Relaxed point defects in SrRb2Ta2O7 (I4/mmm)

Each is one defect in a periodic cell, named by the atoms that it adds and removes. Nearby atoms may have rearranged, and its site needn't be the most stable one. Unless it was free, the lattice is the bulk crystal's, which may come from another functional.

Ta in place of one O atom (O62Rb18Sr9Ta19, charge +3), loosely relaxed in r2SCAN:
108
Lattice="11.9972 0 0 0 11.9972 0 5.9986 5.9986 11.2861" pbc="T T T"
O 3.983 3.918 0.013
O 11.851 3.927 0.039
O 8.2 4.03 0.015
Sr 2.037 5.98 0.024
Sr 5.985 5.984 0.02
O 4 7.97 0.045
O 8.023 8.059 0.031
O 11.985 8.094 0.043
O 7.785 11.917 0.007
O 4.032 11.993 0.047
O 10.011 11.963 1.45
O 7.966 1.96 1.784
O 6.01 3.969 1.81
O 4.014 1.95 1.94
O 2.011 3.984 1.867
O 8.111 5.939 1.904
O 11.915 5.944 1.866
O 4.024 5.958 1.927
O 2.005 7.924 1.923
O 6.022 7.936 1.911
O 10.004 7.981 1.934
O 4.027 9.959 1.908
Ta 7.892 11.905 1.897
Ta 12.081 11.857 1.851
O 12.071 1.951 1.964
O 8.033 9.994 2.037
Ta 7.946 3.94 2.076
Ta 4.009 3.955 2.103
Ta 12.059 3.988 2.108
Ta 8.012 7.92 2.116
Ta 11.997 7.933 2.125
Ta 4.008 7.962 2.137
O 12.001 9.958 2.086
O 2.013 11.922 2.095
O 6.022 11.937 2.134
O 10.029 3.521 2.214
Ta 3.974 11.958 2.158
Ta 10.175 13.424 2.79
O 8.712 12.414 3.717
O 7.857 4.005 3.928
O 4.028 3.929 3.951
O 12.111 4.056 3.967
O 12.013 7.93 3.976
O 4.016 8.017 3.986
O 7.989 7.964 3.968
O 4.007 11.939 4.009
Rb 5.965 5.988 4.41
Rb 14.069 5.989 4.422
Rb 9.985 6.073 4.378
Rb 9.998 9.942 4.4
Rb 13.985 9.948 4.404
Rb 6.028 9.963 4.396
Rb 6.035 13.92 4.401
Rb 13.984 13.954 4.391
Rb 9.933 2.939 5.13
Rb 4.005 3.935 6.882
Rb 8.015 7.976 6.914
Rb 11.971 7.964 6.911
Rb 4.008 8.071 6.887
Rb 3.993 11.983 6.917
Rb 8.065 12.014 6.851
Rb 11.952 12.016 6.9
Rb 12.139 4.036 7.044
Rb 7.837 4.04 7.083
O 9.988 5.887 7.326
O 5.924 6.019 7.31
O 14.068 6.024 7.317
O 13.922 10.01 7.332
O 6.08 10.052 7.328
O 10.004 10.001 7.36
O 6.022 13.946 7.371
O 9.991 13.943 7.435
O 13.985 13.965 7.351
Ta 5.984 5.999 9.141
Ta 13.998 5.992 9.144
Ta 9.992 5.965 9.176
Ta 6.021 10.016 9.169
Ta 9.999 9.985 9.211
Ta 13.974 10.016 9.174
Ta 6.006 13.972 9.22
Ta 13.992 13.977 9.198
O 7.989 5.98 9.334
O 12.001 5.981 9.314
O 5.992 8.002 9.344
O 15.999 10.015 9.261
Ta 9.998 13.967 9.268
O 9.99 7.966 9.361
O 13.991 7.99 9.41
O 7.996 9.984 9.446
O 13.957 11.995 9.415
O 15.996 13.945 9.401
O 12.002 14.002 9.438
O 5.965 16.005 9.369
O 14.027 15.998 9.355
O 15.988 6.011 9.492
O 12.002 9.974 9.466
O 6.025 11.992 9.478
O 10.005 11.97 9.453
O 7.994 13.996 9.451
O 9.99 15.976 9.455
Sr 15.979 8.123 10.999
Sr 8.054 8.009 11.24
Sr 11.916 7.984 11.234
Sr 15.991 11.993 11.24
Sr 15.98 15.849 11.224
O 6.16 6.052 11.256
Sr 8.062 15.905 11.282
Sr 11.933 15.903 11.267

Ta in place of one O atom (O62Rb18Sr9Ta19, charge +5), loosely relaxed in r2SCAN:
108
Lattice="11.9972 0 0 0 11.9972 0 5.9986 5.9986 11.2861" pbc="T T T"
O 8.043 3.971 0.02
O 11.957 3.98 0.008
Sr 6.055 5.895 0.016
Sr 10.009 5.924 0.009
O 11.673 11.962 0.056
O 8.369 11.969 0.157
O 4.01 1.954 1.802
O 2.044 4.011 1.768
O 6.008 3.957 1.83
O 8.023 6.009 1.837
O 12.021 6.005 1.844
O 2.056 8.014 1.81
O 5.985 8.054 1.839
O 6.023 11.954 1.77
Ta 12.087 12.007 1.834
O 8.033 1.951 1.935
O 12.134 1.975 1.859
O 4.049 6.015 1.88
O 10.022 7.996 1.855
O 4.007 9.97 1.852
O 10.029 3.99 2.048
Ta 7.975 7.982 2.043
Ta 12.055 7.976 2.029
O 8.139 10.072 2.025
O 11.992 10.063 1.974
O 1.978 11.961 1.959
Ta 3.981 11.978 2.028
Ta 7.852 11.996 1.972
Ta 4.011 4.004 2.056
Ta 8.003 3.993 2.111
Ta 12.044 3.993 2.08
Ta 4.012 7.995 2.164
O 10.546 12.195 3.029
O 3.968 3.96 3.895
O 12.283 4.028 3.903
O 7.815 4.107 3.931
O 7.881 7.981 3.886
O 12.162 7.997 3.876
O 4.049 11.962 3.868
O 3.989 8.036 3.976
O 7.922 12.068 4.09
Rb 10.015 6.408 4.202
Rb 5.937 6.008 4.4
Rb 14.063 6.007 4.418
Rb 6.003 9.977 4.437
Rb 14.012 10.005 4.389
Rb 14.047 13.97 4.387
Rb 5.935 14.056 4.43
Rb 10.03 9.567 4.454
Ta 9.599 12.684 4.61
Rb 10.07 3.713 5.076
O 9.931 13.426 6.276
Rb 3.99 3.995 6.856
Rb 3.986 7.98 6.871
Rb 7.985 7.956 6.882
Rb 12.035 7.959 6.895
Rb 4.021 11.93 6.864
Rb 12.087 11.896 7.047
Rb 7.823 3.948 7.065
Rb 12.213 3.973 7.118
Rb 7.83 11.845 7.147
O 10.023 5.946 7.325
O 6 6.01 7.292
O 10.009 9.88 7.31
O 14.033 9.94 7.349
O 5.914 13.973 7.349
O 14.087 13.956 7.343
O 13.989 6.019 7.353
O 5.95 9.893 7.363
Ta 5.983 5.983 9.102
Ta 10.006 9.953 9.142
Ta 10.005 5.975 9.173
Ta 14.033 5.991 9.165
Ta 5.985 9.94 9.203
Ta 14.009 9.963 9.191
O 10.001 11.987 9.223
Ta 5.97 13.948 9.186
Ta 14.029 13.943 9.184
O 8.038 13.97 9.233
O 11.97 13.961 9.215
O 10.009 15.901 9.21
O 16.004 5.999 9.293
O 7.977 5.958 9.431
O 10.013 7.948 9.399
O 8.002 9.969 9.383
O 12.009 9.981 9.369
O 15.996 9.96 9.401
O 6.005 11.973 9.411
O 13.998 11.977 9.425
Ta 10.004 13.926 9.353
O 5.995 15.998 9.377
O 14.008 15.996 9.392
O 12.025 5.956 9.505
O 6.021 7.949 9.461
O 13.981 7.963 9.466
O 15.999 13.954 9.471
Sr 8.081 8.105 11.211
Sr 11.957 8.104 11.222
Sr 15.974 8.12 11.242
O 10.033 10.028 11.226
O 10.018 13.966 11.187
Sr 8.038 15.914 11.202
Sr 11.974 15.924 11.21
Sr 15.978 15.861 11.21
Sr 7.971 11.906 11.284
O 6.107 14.08 11.261
O 13.903 14.094 11.267
O 9.939 17.844 11.258

Ta in place of one O atom (O62Rb18Sr9Ta19, charge +7), loosely relaxed in r2SCAN:
108
Lattice="11.9972 0 0 0 11.9972 0 5.9986 5.9986 11.2861" pbc="T T T"
O 4.072 3.925 0.007
O 4.017 7.968 0.002
O 11.986 8.186 0.05
O 3.938 11.977 0.013
O 0.088 0.313 0.129
O 12 3.771 0.063
O 8.196 4.057 0.073
O 8.019 7.926 0.056
O 8.084 1.879 1.594
O 9.935 12.229 1.656
O 1.987 3.804 1.845
O 11.908 6.02 1.777
Ta 7.795 11.793 1.829
O 4.071 1.958 1.904
Ta 7.909 3.996 1.923
O 3.95 5.951 1.889
O 6.02 7.918 1.896
O 1.98 7.983 1.893
O 10.005 7.997 1.935
O 3.913 9.989 1.885
Ta 11.994 11.956 1.933
O 10.264 3.307 2.016
O 6.063 3.984 1.951
Ta 12.095 4.181 2.031
O 8.07 9.953 2.043
O 5.955 11.924 2.019
Ta 3.953 3.959 2.075
O 8.203 5.863 2.142
Ta 7.996 7.92 2.124
Ta 3.994 7.972 2.101
Ta 12.001 8.022 2.074
O 11.899 10.12 2.07
Ta 3.914 11.983 2.112
O 1.866 12.177 2.149
Ta 9.537 1.699 3.022
O 11.368 13.121 3.481
O 8.373 3.205 3.711
O 8.385 12.374 3.781
O 4.013 3.968 3.916
O 12.187 4.134 3.868
O 4.045 8.006 3.939
O 12.032 8.04 3.921
O 3.969 11.954 3.948
O 7.961 7.992 3.967
Rb 5.977 5.964 4.391
Rb 10.041 6.268 4.392
Rb 14.039 9.945 4.414
Rb 5.999 9.995 4.41
Rb 9.958 9.992 4.408
Rb 5.92 13.93 4.425
Rb 14.097 6.07 4.468
Rb 14.018 14.028 4.457
Rb 10.301 3.361 5.413
Rb 4.075 8.077 6.844
Rb 8.02 12.01 6.818
Rb 12.004 12 6.818
Rb 4.008 3.939 6.875
Rb 8.009 7.995 6.9
Rb 11.994 7.957 6.884
Rb 4.014 11.977 6.877
Rb 7.797 3.975 7.069
Rb 12.379 4.096 7.179
O 9.992 5.838 7.276
O 5.93 5.983 7.299
O 10.044 10.01 7.308
O 13.974 9.963 7.297
O 6.074 10.078 7.333
O 14.026 13.913 7.344
O 14.145 6.09 7.35
O 9.992 13.829 7.36
O 5.984 13.955 7.385
Ta 6.003 6.012 9.104
Ta 10.005 5.955 9.117
Ta 10.027 9.99 9.141
Ta 13.999 10.003 9.106
Ta 14.048 6.023 9.162
Ta 6.044 10.021 9.152
Ta 6.006 13.977 9.218
Ta 10.01 13.955 9.178
Ta 14.007 13.957 9.175
O 7.98 5.966 9.349
O 12.009 5.981 9.33
O 6.016 8.002 9.28
O 10 7.958 9.303
O 16.018 10.021 9.326
O 14.06 15.968 9.346
O 8.035 10.004 9.408
O 12.038 9.953 9.426
O 10.037 11.961 9.427
O 13.978 11.956 9.401
O 16.005 13.941 9.425
O 8.006 13.982 9.412
O 12.014 13.993 9.388
O 5.988 16.03 9.42
O 10.003 15.957 9.371
O 16.015 5.999 9.537
O 14.008 7.987 9.492
O 6.029 11.994 9.555
Sr 16.047 8.096 10.998
Sr 8.117 8.026 11.115
Sr 11.854 7.955 11.16
Sr 8.108 12.024 11.204
Sr 11.913 12.029 11.204
Sr 15.969 12.063 11.17
Sr 8.102 15.899 11.178
Sr 11.876 15.87 11.181
Sr 15.946 15.855 11.17
O 13.815 17.741 11.272

Ta in place of one O atom (O62Rb18Sr9Ta19, charge +4, atomic moments summing to 0.7 μB), loosely relaxed in r2SCAN:
108
Lattice="11.9972 0 0 0 11.9972 0 5.9986 5.9986 11.2861" pbc="T T T"
O 3.993 3.916 0.014
O 8.204 4.015 0.025
Sr 2.049 5.983 0.008
O 4 7.962 0.04
O 8.017 8.068 0.037
O 11.994 8.111 0.05
O 7.738 11.881 0.012
O 4.012 11.982 0.046
O 11.86 3.892 0.065
O 10.002 12.055 1.401
O 8.142 1.926 1.787
O 6.03 3.891 1.808
Ta 12.076 11.863 1.841
O 3.991 1.942 1.933
O 2.012 3.96 1.871
O 4.042 5.949 1.926
O 8.108 5.933 1.909
O 11.922 5.95 1.864
O 2.002 7.941 1.925
O 6.026 7.945 1.908
O 10.005 7.966 1.929
O 4.029 9.965 1.906
Ta 7.882 11.883 1.895
O 12.024 1.931 2.071
Ta 4.007 3.949 2.096
Ta 7.943 3.974 2.062
Ta 12.072 4.012 2.119
Ta 8.008 7.925 2.111
Ta 11.998 7.932 2.116
Ta 4.012 7.964 2.129
O 8.071 9.997 2.059
O 11.951 9.988 2.089
O 1.985 11.929 2.128
O 6.024 11.977 2.144
O 10.044 3.541 2.236
Ta 3.967 11.958 2.156
Ta 10.086 1.488 2.775
O 8.708 12.409 3.743
O 4.036 3.924 3.942
O 7.871 3.983 3.916
O 12.133 4.081 3.977
O 12.017 7.947 3.965
O 4.024 8.015 3.975
O 7.984 7.967 3.96
O 4 11.938 4.003
Rb 5.967 5.984 4.418
Rb 14.085 6.004 4.436
Rb 9.989 6.112 4.381
Rb 9.991 9.936 4.417
Rb 13.997 9.933 4.41
Rb 6.024 9.964 4.407
Rb 6.034 13.921 4.412
Rb 14.005 13.971 4.409
Rb 9.963 3.049 5.182
Rb 8.058 12.015 6.832
Rb 4 3.931 6.881
Rb 8.007 7.973 6.909
Rb 11.972 7.958 6.907
Rb 4.01 8.074 6.881
Rb 3.995 11.976 6.913
Rb 11.958 12.004 6.906
Rb 7.807 4.032 7.088
Rb 12.171 4.044 7.064
O 9.978 5.872 7.312
O 5.909 6.015 7.306
O 14.074 6.032 7.322
O 13.924 10.005 7.334
O 6.083 10.056 7.334
O 10.003 9.999 7.354
O 6.009 13.937 7.378
O 10 13.915 7.42
O 13.988 13.948 7.352
Ta 5.977 5.999 9.131
Ta 13.998 5.992 9.144
Ta 9.986 5.959 9.158
Ta 6.023 10.015 9.167
Ta 9.996 9.982 9.201
Ta 13.973 10.011 9.171
Ta 6.002 13.969 9.222
Ta 13.992 13.971 9.197
O 7.981 5.974 9.328
O 11.993 5.979 9.304
O 5.994 7.999 9.336
O 16.001 10.018 9.267
Ta 9.995 13.962 9.251
O 14.027 15.992 9.346
O 9.987 7.96 9.354
O 13.985 7.986 9.423
O 13.957 11.987 9.431
O 15.995 13.936 9.413
O 7.994 13.989 9.44
O 12.001 13.992 9.434
O 5.963 16.004 9.374
O 9.99 15.967 9.439
O 15.983 6.005 9.503
O 7.998 9.982 9.452
O 12.002 9.971 9.463
O 6.026 11.987 9.506
O 10.005 11.964 9.452
Sr 15.986 8.125 10.982
Sr 8.062 8.012 11.218
Sr 11.9 7.968 11.209
Sr 15.992 11.99 11.229
Sr 15.973 15.847 11.21
Sr 11.92 15.897 11.238
O 6.162 6.068 11.264
Sr 11.964 11.987 11.279
Sr 8.073 15.9 11.253

Ta in place of one Rb atom (O63Rb17Sr9Ta19, charge +4), loosely relaxed in r2SCAN:
108
Lattice="11.9972 0 0 0 11.9972 0 5.9986 5.9986 11.2861" pbc="T T T"
Sr 6.003 1.879 0.068
Sr 1.919 5.997 0.057
Sr 10.087 5.996 0.055
Sr 6.002 10.114 0.069
Sr 6.001 5.995 0.288
O 3.994 1.998 1.823
O 8.01 1.998 1.826
O 3.997 9.991 1.823
O 8.008 9.991 1.822
O 12 9.993 1.847
O 2 11.992 1.819
O 10.004 11.993 1.816
O 12 1.996 1.85
O 2 3.994 1.886
O 6.002 3.968 1.854
O 10.003 3.996 1.891
O 7.997 5.994 1.949
O 12.001 5.995 1.859
O 2 7.997 1.89
O 6.001 8.02 1.855
O 10.003 7.994 1.885
O 6.002 11.995 1.913
O 4.005 5.994 1.951
Ta 3.98 3.974 2.143
Ta 8.025 3.975 2.144
Ta 12.001 3.983 2.095
Ta 3.98 8.016 2.142
Ta 8.024 8.016 2.141
Ta 12.001 8.008 2.095
Ta 3.98 11.993 2.076
Ta 8.025 11.994 2.075
Ta 12.001 11.993 2.065
O 12.003 3.978 3.932
O 12 8.012 3.932
O 3.945 11.992 3.911
O 8.061 11.993 3.911
O 11.999 11.991 3.899
O 3.986 3.935 3.967
O 8.015 3.936 3.968
O 3.989 8.055 3.966
O 8.016 8.052 3.964
Rb 6 5.994 4.368
Rb 10.017 5.995 4.365
Rb 13.985 5.996 4.365
Rb 6.005 10.053 4.359
Rb 6.002 13.935 4.36
Rb 10.072 10.048 4.469
Rb 13.928 10.05 4.469
Rb 10.075 13.938 4.467
Rb 13.927 13.935 4.468
Rb 8.077 11.992 6.849
Rb 4.008 3.975 6.878
Rb 7.999 3.975 6.879
Rb 12.002 3.958 6.891
Rb 4.005 8.016 6.879
Rb 7.999 8.014 6.878
Rb 12.004 8.03 6.891
Rb 3.927 11.994 6.852
O 6.002 5.995 7.278
O 9.998 5.998 7.273
O 14.006 5.995 7.272
O 6.003 10.028 7.264
O 6.001 13.957 7.263
O 10.632 10.585 7.476
O 13.366 10.587 7.473
O 10.635 13.399 7.476
O 13.367 13.399 7.479
Ta 12.001 11.989 8.016
Ta 6.003 5.995 9.136
Ta 9.991 5.992 9.121
Ta 14.011 5.994 9.12
Ta 6.001 10.026 9.111
Ta 6.004 13.961 9.109
O 9.919 8.03 9.215
O 14.083 8.03 9.212
O 8.082 10.147 9.169
O 15.918 10.146 9.162
O 8.083 13.839 9.161
O 15.918 13.842 9.167
O 9.917 15.957 9.21
O 14.082 15.957 9.213
O 7.997 5.996 9.342
O 12.001 5.993 9.29
O 16.004 5.993 9.343
O 6.003 8.028 9.305
Ta 10.035 9.951 9.331
Ta 13.966 9.95 9.33
Ta 10.038 14.034 9.329
Ta 13.965 14.035 9.331
O 6.002 15.958 9.305
O 6 11.993 9.357
O 10.611 11.994 9.534
O 13.391 11.991 9.534
O 12.001 9.707 9.599
O 12 14.287 9.603
O 6.004 5.995 11.223
O 10.049 5.993 11.2
O 13.95 5.996 11.199
O 5.996 9.989 11.202
O 14.128 10.046 11.234
O 9.878 10.051 11.236
O 9.873 13.933 11.233
O 14.125 13.933 11.234
O 6.004 13.995 11.201
Sr 7.94 7.957 11.283
Sr 16.062 7.958 11.283
Sr 7.941 16.029 11.283
Sr 16.062 16.029 11.281

Ta in place of one Sr atom (O63Rb18Sr8Ta19, charge +3), loosely relaxed in r2SCAN:
108
Lattice="11.9972 0 0 0 11.9972 0 5.9986 5.9986 11.2861" pbc="T T T"
O 5.931 7.738 1.409
O 3.973 2.046 1.721
O 2.081 4.062 1.753
O 8.066 1.969 1.912
O 12.053 1.985 1.92
O 10.043 3.981 1.916
O 8.059 5.969 1.859
O 12.007 6.009 1.906
O 4.184 6.053 1.872
O 4.137 9.956 1.894
O 7.859 9.964 1.901
O 12.032 9.976 1.877
O 2.019 11.942 1.899
O 10.007 11.92 1.897
O 5.998 12.071 1.869
O 6.018 3.886 1.995
O 2.05 7.999 2.026
Ta 7.982 7.953 2.008
O 9.983 8.014 2.008
Ta 4.011 12.046 2.049
Ta 4.018 3.974 2.12
Ta 7.987 3.997 2.083
Ta 11.985 3.99 2.089
Ta 11.94 8.003 2.124
Ta 8.007 11.994 2.105
Ta 11.99 11.981 2.108
Ta 3.934 8.084 2.239
O 3.948 4.006 3.932
O 8.053 3.998 3.938
O 12.086 4.012 3.933
O 7.797 7.968 3.851
O 4.005 12.05 3.897
O 4.115 8.005 4.033
O 12.017 8.013 3.967
O 8.012 11.985 3.954
O 11.988 11.958 3.954
Rb 10.02 14.002 4.338
Rb 6.011 5.914 4.415
Rb 9.978 6.014 4.365
Rb 13.98 6.019 4.411
Rb 9.936 9.948 4.37
Rb 13.993 10.041 4.422
Rb 6.017 10.087 4.437
Rb 6.039 14.007 4.382
Rb 13.962 13.962 4.428
Rb 12.018 4.088 6.843
Rb 7.963 7.964 6.849
Rb 3.937 3.95 6.91
Rb 7.994 4.043 6.857
Rb 4.022 8.004 6.942
Rb 12.039 8.008 6.896
Rb 12.008 11.913 6.864
Rb 3.982 12.013 6.912
Rb 7.983 12.02 6.867
O 10.113 14.008 7.244
O 5.99 5.959 7.324
O 14.012 5.987 7.323
O 6.088 10.01 7.345
O 9.946 10.004 7.345
O 14.054 9.999 7.339
O 6.018 14.013 7.312
O 10.004 6.052 7.38
O 13.799 13.964 7.424
Ta 9.933 14.082 9.039
Ta 5.992 5.983 9.17
Ta 10.009 6.048 9.228
Ta 14.006 5.996 9.172
Ta 5.986 9.99 9.189
Ta 10.017 9.973 9.157
Ta 13.985 9.996 9.193
Ta 5.941 14.001 9.155
O 12.017 9.878 9.28
O 8.048 13.997 9.252
Ta 13.978 13.952 9.268
O 15.98 14.008 9.271
O 8.018 5.944 9.379
O 16.006 5.919 9.38
O 11.997 6.073 9.408
O 6.054 7.983 9.36
O 14.067 7.967 9.365
O 16.041 9.982 9.362
O 6.009 12.007 9.372
O 14.051 11.966 9.422
O 10.188 12.052 9.399
O 6.032 15.975 9.401
O 10.134 15.955 9.384
O 13.859 15.962 9.375
O 8.08 10.062 9.524
O 9.969 8.045 9.556
O 11.93 13.742 9.867
O 6.03 6.002 11.282
Sr 7.873 7.939 11.283
Sr 12.147 8.017 11.281
Sr 15.979 7.994 11.282
O 14.064 9.881 11.281
O 6.001 9.988 11.282
O 10.406 10.556 11.281
Sr 15.942 11.931 11.281
Sr 7.729 11.985 11.283
Ta 11.111 12.397 11.279
O 9.746 13.676 11.281
O 6.058 13.982 11.282
O 14.26 14.065 11.281
Sr 15.983 16.022 11.282
Sr 7.894 16.058 11.281
Sr 12.071 16.132 11.28
O 9.974 17.874 11.282
O 14.014 17.966 11.281

Ta in place of one Sr atom (O63Rb18Sr8Ta19, charge +2, atomic moments summing to 0.8 μB), loosely relaxed in r2SCAN:
108
Lattice="11.9972 0 0 0 11.9972 0 5.9986 5.9986 11.2861" pbc="T T T"
O 5.933 7.764 1.508
O 3.965 2.038 1.724
O 2.068 4.047 1.76
O 4.131 6.028 1.837
O 8.069 1.971 1.915
O 12.042 1.986 1.923
O 10.044 3.985 1.911
O 8.082 5.968 1.895
O 12.013 6.009 1.896
O 4.109 9.986 1.946
O 7.869 9.972 1.893
O 12.033 9.981 1.876
O 10.006 11.924 1.893
O 2.016 11.954 1.898
O 5.994 12.073 1.881
O 6.023 3.89 2.03
Ta 7.948 7.943 2.01
O 2.042 7.997 1.992
O 9.984 8.014 1.993
Ta 4.014 3.963 2.109
Ta 7.995 3.997 2.089
Ta 11.99 3.997 2.08
Ta 11.938 8.002 2.113
Ta 4.007 12.045 2.058
Ta 8.003 11.988 2.097
Ta 11.989 11.979 2.1
Ta 3.952 8.089 2.188
O 3.947 4.002 3.931
O 8.07 3.991 3.946
O 12.077 4.02 3.93
O 7.824 7.986 3.863
O 4 12.079 3.909
O 4.105 7.979 3.999
O 12.018 8.013 3.961
O 8.011 11.984 3.951
O 11.99 11.956 3.951
Rb 10.025 13.998 4.342
Rb 6.015 5.923 4.4
Rb 9.98 6.022 4.357
Rb 13.99 6.024 4.398
Rb 9.937 9.946 4.36
Rb 14.006 10.029 4.403
Rb 6.005 10.077 4.43
Rb 6.047 14.013 4.386
Rb 13.954 13.974 4.424
Rb 3.939 3.948 6.917
Rb 8.008 4.031 6.873
Rb 12.004 4.077 6.851
Rb 4.026 7.998 6.935
Rb 7.957 7.976 6.855
Rb 12.045 8.012 6.891
Rb 12.014 11.921 6.875
Rb 3.982 12.02 6.92
Rb 7.99 12.023 6.878
O 5.994 5.957 7.327
O 14.009 5.983 7.326
O 6.078 10.018 7.348
O 9.946 10.002 7.346
O 14.068 9.989 7.33
O 6.02 14.012 7.317
O 10.104 13.978 7.278
O 10 6.08 7.369
O 13.824 13.984 7.414
Ta 9.949 14.087 9.089
Ta 5.991 5.98 9.178
Ta 10.006 6.046 9.22
Ta 14.001 5.989 9.18
O 12.022 9.888 9.246
Ta 5.991 9.995 9.198
Ta 10.012 9.962 9.168
Ta 13.994 9.995 9.187
Ta 5.939 14 9.165
Ta 13.946 13.94 9.267
O 8.039 13.993 9.286
O 15.982 14.011 9.283
O 10.106 15.984 9.333
O 16.004 5.924 9.383
O 8.015 5.956 9.381
O 11.992 6.073 9.397
O 6.043 7.984 9.356
O 14.066 7.969 9.36
O 16.042 9.983 9.366
O 6.013 12.008 9.382
O 10.13 12.027 9.441
O 14.079 11.966 9.382
O 6.034 15.979 9.403
O 13.867 15.97 9.384
O 8.067 10.046 9.517
O 9.963 8.036 9.554
O 11.93 13.762 9.768
O 6.026 6.01 11.282
Sr 7.878 7.943 11.283
Sr 12.129 8.032 11.281
Sr 15.977 7.993 11.282
O 14.061 9.885 11.281
O 5.999 9.982 11.282
O 10.416 10.387 11.282
Sr 15.944 11.943 11.282
Sr 7.809 12.027 11.282
Ta 11.102 12.292 11.282
O 9.859 13.863 11.282
O 6.045 13.991 11.282
O 14.244 14.064 11.281
Sr 7.916 16.038 11.282
Sr 15.975 16.003 11.281
Sr 12.037 16.082 11.281
O 9.983 17.865 11.282
O 14.001 17.98 11.282
